Relaxed structures: I4/m Ta4N5(001) on Fm-3m TaN(100)

1 cell of Ta4N5(001) on 5 of TaN(100), with [010] along [01-3]; the film is strained by +1.3% and +1.3% in the plane and −0.5% along its normal. The learned potential PET-MAD placed the film on the substrate, for up to three pairs of terminations. DFT then relaxed up to 6 Å on each side of the interface, with the rest of the substrate held and the rest of the film rigid, and the same atoms of each slab alone.

The interface (60 N and 54 Ta atoms), relaxed in r2SCAN+rVV10:
114
Lattice="3.1032 6.2063 0 -6.2063 3.1032 0 0 0 38.4" pbc="T T F"
N -3.381 3.003 7.075
N -0.277 3.003 7.075
N -3.381 6.106 7.075
N -0.277 6.106 7.075
N 2.826 6.106 7.075
Ta -1.831 1.448 7.437
Ta -4.934 4.551 7.437
Ta -1.831 4.551 7.437
Ta 1.272 4.551 7.437
Ta -1.831 7.654 7.437
Ta -3.341 3.025 9.362
Ta -0.238 3.025 9.362
Ta -3.341 6.128 9.362
Ta -0.238 6.128 9.362
Ta 2.865 6.128 9.362
N -1.789 1.476 9.613
N -4.892 4.58 9.613
N -1.789 4.58 9.613
N 1.314 4.58 9.613
N -1.789 7.683 9.613
N -3.404 3.011 11.617
N -0.301 3.011 11.617
N -3.404 6.114 11.617
N -0.301 6.114 11.617
N 2.802 6.114 11.617
Ta -1.844 1.462 11.828
Ta -4.947 4.565 11.828
Ta -1.844 4.565 11.828
Ta 1.259 4.565 11.828
Ta -1.844 7.668 11.828
Ta -6.157 3.15 13.821
Ta -3.054 3.141 13.801
Ta 0.045 3.129 13.821
Ta 0.042 6.236 13.807
Ta -3.047 6.256 13.803
N 1.579 4.689 14.134
N -1.536 1.577 14.165
N -4.622 4.696 14.164
N -1.53 4.679 14.154
N -1.523 7.799 14.153
N -3.143 3.107 16.041
N -0.065 6.168 16.043
N -3.118 6.271 16.019
N 0.003 0.054 16.112
N -0.057 3.089 16.125
Ta 1.51 4.666 16.344
Ta -1.667 1.506 16.374
Ta -4.618 4.721 16.374
Ta -1.647 4.661 16.357
Ta -1.579 7.765 16.361
Ta -3.104 3.089 18.346
Ta 0.155 3.204 18.385
Ta 2.974 6.09 18.377
Ta -3.179 6.174 18.36
Ta 0.081 6.242 18.371
N -1.446 1.64 18.529
N -4.736 4.553 18.541
N -1.505 4.66 18.531
N -1.588 7.728 18.55
N 1.556 4.658 18.646
N -0.013 0.071 20.588
Ta -1.636 1.516 20.637
N 0.018 3.02 20.592
N -3.104 3.099 20.614
Ta -1.538 4.544 20.649
N -3.013 6.202 20.571
N -0.088 6.193 20.579
Ta -4.574 4.681 20.65
Ta -1.559 7.859 20.661
N -1.465 1.566 22.716
N -4.735 4.619 22.723
N 1.553 4.646 22.744
N -1.569 4.729 22.72
Ta -3.244 6.22 22.741
Ta 0.144 6.174 22.744
N -1.531 7.664 22.726
Ta -3.138 9.158 22.749
Ta 0.037 3.236 22.751
Ta -1.68 1.566 24.798
N -3.1 3.094 24.84
Ta -1.573 4.527 24.799
Ta -4.524 4.619 24.8
Ta -1.523 7.866 24.799
N 0.001 0.076 24.884
N 0.004 3.007 24.883
N -3.022 6.208 24.884
N -0.077 6.182 24.884
N -1.439 1.54 26.977
Ta 0.018 3.226 26.976
N -4.759 4.647 26.977
N 1.555 4.643 26.959
N -1.542 4.758 26.977
Ta -3.239 6.212 26.98
Ta 0.141 6.18 26.979
N -1.557 7.642 26.976
Ta -3.119 9.162 26.979
N -0.027 0.021 29.101
Ta -1.675 1.612 29.109
N -3.1 3.09 29.055
N 0.034 3.061 29.099
Ta -1.623 4.517 29.108
Ta -4.528 4.57 29.107
N -3.067 6.228 29.1
N -0.03 6.163 29.099
Ta -1.476 7.868 29.109
Ta -0.072 3.157 31.064
Ta -3.159 6.107 31.064
Ta 0.068 6.276 31.062
Ta -3.019 9.229 31.063
N -1.434 1.486 31.297
N -4.762 4.695 31.303
N -1.491 4.749 31.299
N -1.595 7.631 31.301
N 1.555 4.643 31.361

The strained slab of I4/m Ta4N5(001) alone (30 N and 24 Ta atoms), relaxed in r2SCAN+rVV10:
54
Lattice="3.1032 6.2063 0 -6.2063 3.1032 0 0 0 24" pbc="T T F"
N -3.258 3.037 6.506
N -0.129 0.075 6.66
N -0.181 2.896 6.66
N -3.118 6.116 6.659
N -0.294 6.165 6.659
Ta -1.8 1.461 6.832
Ta -1.68 4.497 6.832
Ta -4.715 4.614 6.832
Ta -1.733 7.784 6.832
N -1.669 1.506 8.8
Ta -0.088 3.166 8.806
N -4.848 4.569 8.801
N -1.726 4.627 8.801
N 1.397 4.589 8.83
Ta 2.881 6.012 8.806
Ta -0.027 6.074 8.807
Ta -3.387 6.207 8.806
N -1.687 7.653 8.801
Ta -1.824 1.503 10.887
N -3.258 3.037 10.922
Ta -1.725 4.472 10.886
Ta -4.691 4.57 10.888
Ta -1.688 7.808 10.887
N -0.165 2.943 10.96
N -3.164 6.131 10.962
N -0.248 6.149 10.962
N 2.959 6.235 10.962
N 1.398 4.587 13.036
N -1.596 1.485 13.054
Ta -0.139 3.17 13.053
N -4.916 4.591 13.054
N -1.699 4.702 13.054
Ta 2.93 6.004 13.056
Ta -0.016 6.125 13.055
Ta -3.396 6.156 13.057
N -1.714 7.587 13.053
N -3.257 3.035 15.132
Ta -1.832 1.556 15.186
N -0.123 3.005 15.176
Ta -4.685 4.515 15.184
Ta -1.78 4.462 15.185
N -0.187 6.107 15.176
N -3.224 6.173 15.177
N 2.919 6.172 15.178
Ta -1.633 7.812 15.185
Ta -0.229 3.101 17.141
Ta -3.316 6.051 17.141
Ta 3.03 6.07 17.14
Ta -0.089 6.221 17.139
N -1.591 1.431 17.374
N -4.919 4.639 17.38
N 1.398 4.588 17.438
N -1.648 4.694 17.376
N -1.752 7.575 17.378
